Relaxed structures from a DFT study of N on O's site in a stack of orthorhombic Hf0.5Zr0.5O2 between TiN(111) electrodes with 5.6 more O per nm²

They can include metastable forms and reference structures, such as a clean host or a free molecule. Learned potentials proposed many of the starting structures, and made any amorphous part.

A periodic cell (Hf36N61O161Ti80Zr36), relaxed in r2SCAN:
374
Lattice="15.1531 0 0 0 10.5307 0 -0.4786 1.3889 25.1728" pbc="T T T"
Ti 1.724 2.498 0.029
Ti 7.699 2.517 0.02
Ti 4.674 2.568 0.02
Ti 9.185 5.089 0.035
Ti 6.16 5.194 0.001
Ti 12.293 5.244 0.017
Ti 1.701 7.777 0.043
Ti 4.657 7.844 0.014
Ti 7.733 7.798 0.01
Ti 10.733 7.815 0.021
Ti 9.194 10.347 0.04
Ti 3.175 10.368 0.048
Ti 3.211 5.124 0.072
N 12.252 3.455 1.001
N 1.668 0.772 1.13
N 4.688 0.788 1.123
N 7.7 0.777 1.132
N 10.721 0.773 1.1
N 13.775 0.839 1.053
N 0.186 3.438 1.076
N 6.196 3.433 1.12
N 1.652 6.029 1.117
N 7.703 6.043 1.125
N 10.748 6.018 1.074
N 4.694 6.072 1.142
N 13.783 6.086 1.119
N 0.136 8.703 1.07
N 6.204 8.694 1.112
N 12.273 8.719 1.08
N 3.192 3.4 1.171
N 9.19 3.374 1.165
N 9.22 8.64 1.158
N 3.177 8.662 1.173
Ti 13.791 4.318 2.245
Ti 0.122 1.665 2.275
Ti 3.162 1.662 2.31
Ti 6.199 1.675 2.313
Ti 9.227 1.652 2.305
Ti 12.279 1.691 2.254
Ti 1.666 4.295 2.296
Ti 4.702 4.289 2.338
Ti 7.693 4.282 2.328
Ti 10.728 4.278 2.271
Ti 0.121 6.939 2.294
Ti 3.192 6.939 2.326
Ti 6.199 6.937 2.309
Ti 9.23 6.926 2.306
Ti 12.277 6.951 2.298
Ti 1.67 9.569 2.298
Ti 4.689 9.55 2.324
Ti 7.706 9.552 2.327
Ti 10.733 9.56 2.283
Ti 13.777 9.602 2.261
N 1.651 2.549 3.537
N 10.747 2.544 3.53
N 13.777 2.563 3.505
N 0.136 5.187 3.526
N 12.264 5.186 3.513
N 1.644 7.814 3.536
N 10.753 7.807 3.539
N 13.775 7.826 3.517
N 0.136 10.455 3.526
N 12.264 10.462 3.509
N 4.691 2.532 3.572
N 7.711 2.524 3.577
N 3.176 5.178 3.562
N 6.197 5.159 3.577
N 9.222 5.158 3.555
N 4.696 7.809 3.574
N 7.714 7.793 3.575
N 3.175 10.444 3.56
N 6.198 10.423 3.571
N 9.219 10.424 3.559
Ti 1.64 0.81 4.784
Ti 4.696 0.787 4.807
Ti 7.697 0.755 4.824
Ti 10.74 0.791 4.783
Ti 13.78 0.798 4.768
Ti 0.127 3.431 4.762
Ti 3.176 3.428 4.811
Ti 9.235 3.42 4.8
Ti 12.273 3.443 4.752
Ti 7.695 6.029 4.825
Ti 10.734 6.049 4.786
Ti 1.646 6.071 4.789
Ti 4.696 6.064 4.802
Ti 13.784 6.057 4.785
Ti 0.113 8.69 4.761
Ti 3.158 8.686 4.802
Ti 9.244 8.673 4.793
Ti 12.28 8.709 4.762
Ti 6.209 3.38 4.852
Ti 6.217 8.644 4.85
N 3.158 1.69 5.948
N 12.268 1.701 5.94
N 10.745 4.327 5.94
N 10.748 9.595 5.936
N 6.193 1.627 6.03
N 0.14 1.681 5.967
N 9.244 1.65 5.976
N 1.645 4.323 5.95
N 4.678 4.265 6.017
N 13.768 4.314 5.968
N 0.143 6.947 5.97
N 6.191 6.887 6.033
N 9.247 6.917 5.978
N 3.167 6.958 5.952
N 12.269 6.962 5.951
N 4.675 9.534 5.993
N 1.644 9.593 5.959
N 13.769 9.583 5.958
N 7.72 4.241 6.05
N 7.718 9.512 6.055
Ti 1.681 2.583 7.045
Ti 10.772 2.599 7.032
Ti 3.148 5.229 7.049
Ti 12.211 5.205 7.032
Ti 1.686 7.844 7.049
Ti 10.775 7.871 7.036
Ti 12.221 10.478 7.028
Ti 7.734 2.428 7.123
Ti 13.778 2.568 7.052
Ti 6.184 5.122 7.106
Ti 0.147 5.192 7.061
Ti 9.249 5.187 7.091
Ti 7.733 7.708 7.115
Ti 4.65 7.791 7.104
Ti 13.785 7.84 7.055
Ti 0.137 10.456 7.05
Ti 3.202 10.516 7.083
Ti 9.251 10.45 7.089
Ti 4.645 2.444 7.155
Ti 6.132 10.425 7.151
O 1.585 0.86 8.312
O 10.755 0.866 8.265
O 3.142 3.513 8.282
O 12.301 3.494 8.326
O 1.623 6.119 8.335
O 10.747 6.15 8.279
O 3.142 8.738 8.275
O 12.311 8.773 8.302
O 7.609 0.618 8.508
N 4.541 0.652 8.523
O 13.953 0.806 8.505
O 6.381 3.261 8.53
O 9.365 3.272 8.519
O -0.031 3.436 8.518
O 4.556 5.91 8.529
O 7.558 5.885 8.504
O 13.973 6.074 8.521
O 6.368 8.509 8.533
O 9.364 8.526 8.511
O -0.035 8.707 8.529
Hf 0.488 1.791 9.79
Hf 13.466 4.426 9.778
Hf 0.487 7.061 9.805
Hf 13.467 9.68 9.77
Hf 5.84 1.553 9.883
Hf 8.03 4.182 9.876
Hf 5.858 6.836 9.896
Hf 8.025 9.47 9.856
Hf 10.625 1.956 9.998
Hf 3.303 4.593 10.019
Hf 10.583 7.198 10.026
Hf 3.377 9.908 9.967
O 12.085 5.796 10.61
O 12.102 11.085 10.621
O 1.841 3.195 10.653
O 9.254 5.745 10.721
O 1.852 8.46 10.654
O 9.321 11.071 10.749
O 1.951 0.654 10.848
O 4.598 3.151 10.778
O 4.627 8.431 10.788
O 12.022 8.529 10.817
O 12.029 3.263 10.853
O 6.658 5.212 10.896
O 1.912 5.909 10.874
O 7.233 7.836 10.935
O 7.213 2.62 10.962
O 6.727 10.497 10.958
O 14.515 3.196 11.133
O 14.575 5.83 11.15
O 14.509 8.452 11.145
O 14.599 11.081 11.117
O 9.495 3.297 11.247
O 9.445 8.64 11.189
O 4.475 0.69 11.336
O 4.435 5.953 11.26
Zr 13.054 1.916 12.141
Zr 3.083 2.126 12.094
Zr 10.862 4.696 12.086
Zr 3.087 7.404 12.089
Zr 10.863 10.018 12.056
Zr 0.907 4.564 12.18
Zr 13.048 7.208 12.156
Zr 0.939 9.829 12.151
O 10.669 6.814 12.267
Zr 8.428 1.688 12.398
Zr 5.483 4.334 12.413
Zr 8.463 7.021 12.415
Zr 5.462 9.629 12.454
O 1.655 3.07 13.443
O 11.832 3.199 13.399
O 12.411 5.638 13.368
O 7.094 5.767 13.415
O 2.133 5.856 13.439
O 1.651 8.34 13.444
O 6.91 8.395 13.437
O 11.914 8.542 13.413
O 12.305 10.985 13.413
O 2.12 11.116 13.439
O 6.868 3.126 13.474
O 7.033 11.028 13.47
O 4.317 2.665 13.707
O 4.341 7.935 13.703
O 9.617 10.534 13.666
O 9.675 5.201 13.77
O 14.204 2.443 13.881
O -0.184 5.066 13.936
O 14.206 7.698 13.883
O -0.227 10.358 13.876
O 9.217 2.572 14.064
O 4.726 5.241 14.089
O 9.215 7.868 14.126
O 4.699 10.509 14.143
Hf 10.911 1.601 14.604
Hf 10.942 6.872 14.562
Hf 0.725 1.565 14.703
Hf 5.825 1.64 14.749
Hf 3.038 4.246 14.655
Hf 8.11 4.246 14.722
Hf 13.262 4.185 14.663
Hf 0.732 6.833 14.704
Hf 5.858 6.891 14.719
Hf 3.022 9.501 14.671
Hf 8.104 9.539 14.731
Hf 13.264 9.495 14.68
O 12.204 5.609 15.846
O 11.861 2.963 15.897
O 11.853 8.235 15.895
O 12.2 10.865 15.917
O 1.754 2.958 15.96
O 6.794 3.003 16.015
O 2.109 5.594 15.973
O 7.145 5.632 15.969
O 1.758 8.218 15.97
O 6.8 8.273 15.993
O 2.091 10.857 15.98
O 7.136 10.907 15.994
O 9.841 6.354 16.338
O -0.293 1.037 16.449
O 9.823 1.071 16.363
O 4.127 3.709 16.404
O 4.119 8.976 16.421
O 14.255 8.958 16.437
O 4.789 1.131 16.533
O 9.156 3.733 16.465
O 14.232 3.687 16.455
O -0.276 6.313 16.455
O 4.797 6.395 16.49
O 9.146 9.03 16.489
Zr 13.201 1.932 17.209
Zr 8.201 1.951 17.249
Zr 10.84 4.598 17.151
Zr 8.228 7.212 17.241
Zr 13.212 7.216 17.177
Zr 10.827 9.853 17.212
Zr 3.114 1.965 17.285
Zr 0.735 4.572 17.257
Zr 5.757 4.596 17.268
Zr 3.132 7.22 17.273
Zr 0.732 9.841 17.291
Zr 5.755 9.855 17.267
O 12.2 5.858 18.41
O 11.831 3.222 18.456
O 7.142 5.908 18.526
O 11.855 8.487 18.461
O 12.191 11.129 18.519
O 7.147 11.16 18.54
O 1.76 3.267 18.575
O 6.813 3.279 18.585
O 2.088 5.889 18.566
O 1.777 8.53 18.583
O 6.8 8.536 18.585
O 2.077 11.169 18.582
O 14.255 2.534 18.933
O 9.788 5.201 18.864
O 14.255 7.842 18.927
O 4.15 2.593 19.027
O 9.202 2.552 18.981
O -0.31 5.195 18.974
O 4.719 5.209 18.991
O 9.214 7.832 18.963
O 4.163 7.853 19.017
O -0.303 10.451 19.026
O 4.729 10.473 19.005
O 9.798 10.454 18.956
Hf 13.163 4.271 19.692
Hf 10.897 6.903 19.714
Hf 0.702 1.673 19.819
Hf 5.818 1.673 19.776
Hf 10.85 1.661 19.764
Hf 3.092 4.301 19.841
Hf 8.216 4.31 19.791
Hf 0.697 6.927 19.77
Hf 5.823 6.933 19.78
Hf 8.178 9.546 19.8
Hf 13.17 9.524 19.755
Hf 3.131 9.551 19.842
O 12.171 5.599 20.925
O 11.843 2.977 21.032
O 11.818 8.251 21.021
O 7.104 5.578 21.078
O 7.112 10.854 21.083
O 12.2 10.927 21.126
O 1.702 2.98 21.168
O 6.764 2.982 21.189
O 2.07 5.626 21.168
O 6.801 8.215 21.206
O 1.684 8.252 21.181
O 2.121 10.874 21.172
O 14.212 3.635 21.339
O 9.704 6.242 21.276
O 9.228 3.618 21.44
O -0.349 6.344 21.408
O 4.729 6.285 21.415
O 14.162 8.964 21.422
O 9.734 11.519 21.391
O 4.753 11.561 21.43
O 4.121 3.647 21.546
O 9.216 8.881 21.472
O -0.309 11.546 21.519
O 4.131 8.879 21.552
Zr 8.198 1.924 22.238
Zr 10.82 9.813 22.221
Zr 3.151 1.926 22.266
Zr 13.272 2.058 22.336
Zr 10.845 4.674 22.286
Zr 3.134 7.112 22.312
Zr 8.224 7.088 22.284
Zr 0.602 9.797 22.263
Zr 0.46 4.695 22.36
Zr 5.693 4.678 22.391
Zr 5.692 9.92 22.394
Zr 13.262 7.248 22.51
O 11.701 6.257 23.308
O 14.054 5.469 23.608
O 11.831 3.187 23.727
O 11.842 8.773 23.714
O -0.3 3.007 23.819
O 9.55 5.308 23.784
O 7.011 5.82 23.756
O -0.265 8.386 23.812
O 7.167 11.004 23.78
O 5.713 3.188 23.907
O 1.442 5.689 23.915
O 4.212 5.704 23.86
O 5.71 8.47 23.928
O 1.215 10.898 23.93
O 4.214 10.952 23.863
O 13.309 11.153 23.879
O 8.647 2.846 23.996
O 2.724 2.964 23.98
O 8.71 8.183 23.98
O 2.708 8.267 23.971
O 10.212 10.888 23.955
Ti 13.381 3.988 25.082
Ti -0.359 6.613 25.105
Ti 13.297 9.201 25.104
Ti -0.305 11.878 25.144
Ti 11.766 11.865 25.148
Ti 10.17 3.904 25.166
Ti 5.711 11.843 25.163

A periodic cell (Hf36N61O161Ti80Zr36), relaxed in r2SCAN:
374
Lattice="15.1531 0 0 0 10.5307 0 -0.4786 1.3889 25.1728" pbc="T T T"
Ti 1.724 2.501 0.029
Ti 7.7 2.527 0.02
Ti 4.677 2.567 0.022
Ti 9.175 5.084 0.032
Ti 6.167 5.195 0.005
Ti 12.29 5.249 0.012
Ti 1.701 7.78 0.041
Ti 4.66 7.848 0.018
Ti 7.732 7.803 0.01
Ti 10.732 7.822 0.02
Ti 9.194 10.345 0.039
Ti 3.179 10.368 0.049
Ti 3.213 5.125 0.075
N 13.778 0.845 1.048
N 12.252 3.459 0.997
N 1.671 0.777 1.129
N 4.69 0.79 1.129
N 7.7 0.78 1.133
N 10.723 0.775 1.097
N 0.189 3.442 1.074
N 6.196 3.435 1.125
N 1.659 6.035 1.12
N 7.7 6.048 1.131
N 10.746 6.02 1.07
N 4.696 6.075 1.145
N 13.786 6.091 1.109
N 0.139 8.706 1.069
N 6.205 8.695 1.119
N 12.274 8.721 1.079
N 3.196 3.404 1.173
N 9.192 3.377 1.168
N 9.222 8.643 1.161
N 3.18 8.662 1.174
Ti 13.792 4.321 2.235
Ti 0.126 1.671 2.275
Ti 3.167 1.669 2.309
Ti 6.198 1.678 2.32
Ti 9.229 1.655 2.305
Ti 12.281 1.697 2.251
Ti 1.665 4.3 2.294
Ti 4.706 4.297 2.344
Ti 7.697 4.283 2.336
Ti 10.73 4.28 2.27
Ti 0.126 6.939 2.294
Ti 3.196 6.945 2.336
Ti 6.196 6.937 2.325
Ti 9.229 6.929 2.304
Ti 12.281 6.959 2.294
Ti 7.711 9.55 2.328
Ti 1.674 9.572 2.293
Ti 4.691 9.555 2.328
Ti 10.737 9.563 2.283
Ti 13.777 9.604 2.254
N 10.751 2.547 3.528
N 1.651 2.556 3.534
N 13.781 2.569 3.499
N 0.141 5.196 3.523
N 12.27 5.191 3.509
N 1.649 7.822 3.539
N 10.756 7.81 3.536
N 13.78 7.831 3.516
N 0.132 10.458 3.518
N 12.265 10.465 3.503
N 4.694 2.537 3.575
N 7.713 2.526 3.58
N 3.181 5.184 3.569
N 6.199 5.163 3.584
N 9.225 5.16 3.554
N 4.694 7.814 3.587
N 7.716 7.794 3.579
N 3.175 10.45 3.557
N 6.202 10.427 3.573
N 9.223 10.426 3.559
Ti 12.278 3.448 4.748
Ti 0.127 3.454 4.748
Ti 1.631 0.806 4.769
Ti 4.696 0.778 4.818
Ti 7.703 0.763 4.819
Ti 10.744 0.79 4.783
Ti 13.771 0.804 4.756
Ti 3.182 3.438 4.797
Ti 9.243 3.416 4.795
Ti 7.701 6.024 4.83
Ti 1.666 6.08 4.803
Ti 4.704 6.06 4.823
Ti 10.738 6.052 4.779
Ti 13.788 6.058 4.777
Ti 0.125 8.709 4.757
Ti 3.147 8.696 4.802
Ti 6.237 8.663 4.84
Ti 9.244 8.679 4.795
Ti 12.285 8.714 4.758
Ti 6.205 3.396 4.851
N 3.155 1.701 5.946
N 12.269 1.707 5.935
N 10.751 4.332 5.937
N 12.275 6.965 5.944
N 10.758 9.597 5.936
N 6.199 1.628 6.036
N 9.251 1.65 5.972
N 0.128 1.688 5.956
N 7.719 4.235 6.045
N 1.646 4.334 5.951
N 4.684 4.255 6.017
N 13.77 4.317 5.959
N 9.259 6.919 5.974
N 0.156 6.964 5.965
N 3.175 6.967 6.01
N 7.736 9.517 6.049
N 1.641 9.605 5.954
N 4.661 9.561 6.001
N 13.769 9.585 5.954
N 6.162 6.911 6.072
Ti 1.684 2.584 7.029
Ti 10.774 2.603 7.029
Ti 13.772 2.577 7.05
Ti 12.223 5.208 7.03
Ti 10.788 7.875 7.036
Ti 12.233 10.487 7.032
Ti 7.746 2.424 7.129
Ti 6.183 5.107 7.147
Ti 0.136 5.205 7.059
Ti 3.172 5.177 7.067
Ti 9.24 5.19 7.087
Ti 7.753 7.691 7.123
Ti 13.795 7.837 7.063
Ti 1.638 7.862 7.065
Ti 4.62 7.891 7.094
Ti 0.132 10.446 7.055
Ti 9.26 10.449 7.092
Ti 3.135 10.563 7.076
Ti 4.646 2.437 7.171
Ti 6.165 10.407 7.159
O 1.529 0.937 8.26
O 10.762 0.874 8.258
O 3.078 3.461 8.274
O 12.299 3.499 8.317
O 1.611 6.144 8.326
O 10.759 6.156 8.268
O 12.32 8.777 8.29
O 7.675 5.835 8.424
N 4.55 0.609 8.506
O 7.617 0.645 8.505
O 13.921 0.779 8.474
O 6.41 3.222 8.523
O 9.361 3.269 8.515
O -0.051 3.434 8.516
O 13.955 6.059 8.502
O 9.4 8.541 8.506
O 6.514 8.613 8.52
O -0.026 8.684 8.524
O 4.697 5.486 8.642
O 4.007 7.95 8.917
Hf 0.518 1.787 9.808
Hf 13.462 4.423 9.784
Hf 0.513 7.051 9.839
Hf 13.468 9.678 9.775
Hf 5.845 1.53 9.887
Hf 7.993 4.208 9.873
Hf 5.651 6.963 9.877
Hf 8.02 9.455 9.857
Hf 3.486 9.753 9.914
Hf 10.613 1.962 9.997
Hf 3.328 4.565 10.021
Hf 10.577 7.19 10.028
O 12.076 5.793 10.609
O 12.102 11.081 10.618
O 1.835 3.158 10.672
O 9.252 5.731 10.722
O 1.899 8.427 10.652
O 9.332 11.081 10.75
O 4.59 3.105 10.772
O 12.021 3.26 10.848
O 6.61 5.24 10.843
O 7.252 7.777 10.836
O 12.024 8.519 10.81
O 1.982 11.122 10.781
O 1.903 5.87 10.88
O 7.163 2.653 11.002
O 6.775 10.515 11.007
O 14.508 3.197 11.135
O 14.565 5.825 11.148
O 4.715 8.435 11.113
O 14.522 8.449 11.145
O 14.607 11.079 11.106
O 9.474 3.289 11.244
O 9.444 8.64 11.191
O 4.473 0.643 11.316
O 4.393 5.947 11.29
Zr 13.05 1.909 12.138
Zr 3.085 2.082 12.078
Zr 10.845 4.689 12.087
Zr 0.968 9.818 12.127
Zr 10.858 10.016 12.052
Zr 0.902 4.538 12.18
Zr 13.046 7.2 12.158
Zr 3.09 7.385 12.168
O 10.645 6.804 12.27
Zr 8.405 1.68 12.389
Zr 5.519 4.32 12.365
Zr 8.422 7.025 12.367
Zr 5.466 9.703 12.557
O 1.655 3.053 13.442
O 11.827 3.188 13.393
O 12.405 5.63 13.356
O 7.116 5.753 13.402
O 6.898 8.391 13.412
O 11.905 8.537 13.405
O 12.299 10.979 13.409
O 2.112 11.107 13.428
O 6.856 3.13 13.507
O 2.131 5.831 13.452
O 1.603 8.319 13.452
O 7.019 11.047 13.516
O 4.302 2.633 13.711
O 9.61 10.524 13.661
O 9.709 5.169 13.806
O 4.29 7.919 13.846
O 14.196 2.44 13.882
O -0.192 5.058 13.938
O 14.181 7.681 13.901
O -0.231 10.354 13.867
O 9.203 2.554 14.061
O 4.746 5.218 14.069
O 9.187 7.851 14.119
O 4.686 10.529 14.247
Hf 10.92 6.872 14.549
Hf 10.904 1.598 14.596
Hf 3.051 4.23 14.634
Hf 0.72 1.559 14.694
Hf 8.119 4.241 14.726
Hf 13.251 4.182 14.658
Hf 0.723 6.817 14.706
Hf 5.859 6.868 14.713
Hf 2.999 9.485 14.678
Hf 8.101 9.53 14.736
Hf 13.265 9.491 14.671
Hf 5.812 1.67 14.795
O 12.201 5.614 15.84
O 11.854 2.963 15.892
O 11.838 8.238 15.89
O 12.2 10.866 15.911
O 1.748 2.962 15.958
O 6.807 3.009 16.044
O 2.114 5.59 15.974
O 7.148 5.628 15.971
O 1.74 8.217 15.977
O 6.787 8.273 15.983
O 2.086 10.869 15.984
O 7.14 10.905 16.017
O 9.825 1.065 16.366
O 4.137 3.697 16.396
O 9.838 6.355 16.351
O 14.242 8.96 16.444
O -0.295 1.036 16.453
O 9.161 3.723 16.477
O 14.223 3.688 16.458
O -0.277 6.309 16.466
O 4.803 6.387 16.5
O 4.084 8.991 16.488
O 9.14 9.025 16.49
O 4.808 1.15 16.602
Zr 10.841 4.599 17.145
Zr 13.198 1.931 17.201
Zr 0.738 4.568 17.247
Zr 8.219 7.212 17.236
Zr 13.201 7.216 17.165
Zr 10.83 9.85 17.202
Zr 8.206 1.94 17.26
Zr 3.1 1.966 17.285
Zr 5.759 4.592 17.273
Zr 3.131 7.217 17.269
Zr 0.732 9.837 17.287
Zr 5.746 9.855 17.274
O 12.204 5.852 18.408
O 11.828 3.216 18.453
O 7.145 5.901 18.529
O 11.848 8.479 18.458
O 12.195 11.119 18.514
O 1.753 3.257 18.573
O 6.808 3.271 18.6
O 2.091 5.878 18.567
O 1.765 8.518 18.585
O 6.793 8.527 18.584
O 2.081 11.157 18.585
O 7.154 11.152 18.559
O 14.248 2.526 18.941
O 9.795 5.195 18.877
O 14.245 7.835 18.931
O 9.198 2.548 18.998
O 4.134 2.587 19.048
O -0.303 5.187 18.982
O 4.724 5.2 19.006
O 4.148 7.835 19.041
O 9.205 7.828 18.97
O -0.298 10.445 19.034
O 4.743 10.46 19.046
O 9.801 10.451 18.958
Hf 13.164 4.27 19.685
Hf 10.894 6.902 19.706
Hf 13.171 9.518 19.747
Hf 0.703 1.669 19.814
Hf 5.813 1.672 19.78
Hf 10.855 1.657 19.757
Hf 3.087 4.298 19.84
Hf 8.214 4.308 19.791
Hf 0.698 6.923 19.76
Hf 5.82 6.929 19.78
Hf 3.125 9.543 19.837
Hf 8.172 9.548 19.794
O 12.178 5.606 20.925
O 11.838 2.982 21.031
O 11.816 8.253 21.02
O 7.11 5.584 21.082
O 7.119 10.858 21.095
O 12.205 10.931 21.123
O 1.697 2.987 21.168
O 6.762 2.989 21.2
O 2.075 5.632 21.171
O 6.798 8.223 21.205
O 1.682 8.255 21.183
O 2.125 10.878 21.174
O 14.203 3.644 21.348
O 9.713 6.253 21.286
O 4.742 6.295 21.433
O -0.344 6.35 21.411
O 14.156 8.972 21.426
O 9.744 11.528 21.397
O 9.224 3.629 21.452
O 9.212 8.89 21.477
O -0.305 11.554 21.524
O 4.765 11.579 21.457
O 4.115 3.659 21.556
O 4.126 8.889 21.563
Zr 8.203 1.929 22.237
Zr 10.822 9.816 22.216
Zr 3.148 1.934 22.264
Zr 13.268 2.059 22.327
Zr 10.849 4.677 22.28
Zr 3.137 7.122 22.308
Zr 8.224 7.101 22.276
Zr 0.602 9.802 22.259
Zr 0.462 4.7 22.356
Zr 5.698 4.676 22.39
Zr 5.693 9.924 22.393
Zr 13.261 7.248 22.494
O 11.708 6.259 23.307
O 14.056 5.475 23.611
O 11.835 3.19 23.728
O 11.839 8.773 23.717
O -0.295 3.012 23.823
O 9.567 5.307 23.796
O 7.022 5.818 23.765
O -0.264 8.39 23.814
O 7.168 11.004 23.791
O 5.713 3.19 23.915
O 1.443 5.69 23.92
O 4.216 5.707 23.874
O 5.712 8.473 23.934
O 1.219 10.899 23.931
O 4.217 10.952 23.876
O 13.31 11.155 23.878
O 8.644 2.848 24.003
O 2.726 2.964 23.985
O 8.705 8.181 23.985
O 2.712 8.264 23.978
O 10.212 10.891 23.954
Ti 13.385 3.996 25.076
Ti -0.348 6.617 25.101
Ti 13.3 9.211 25.099
Ti -0.303 11.882 25.14
Ti 11.767 11.862 25.146
Ti 10.169 3.907 25.166
Ti 5.711 11.846 25.166
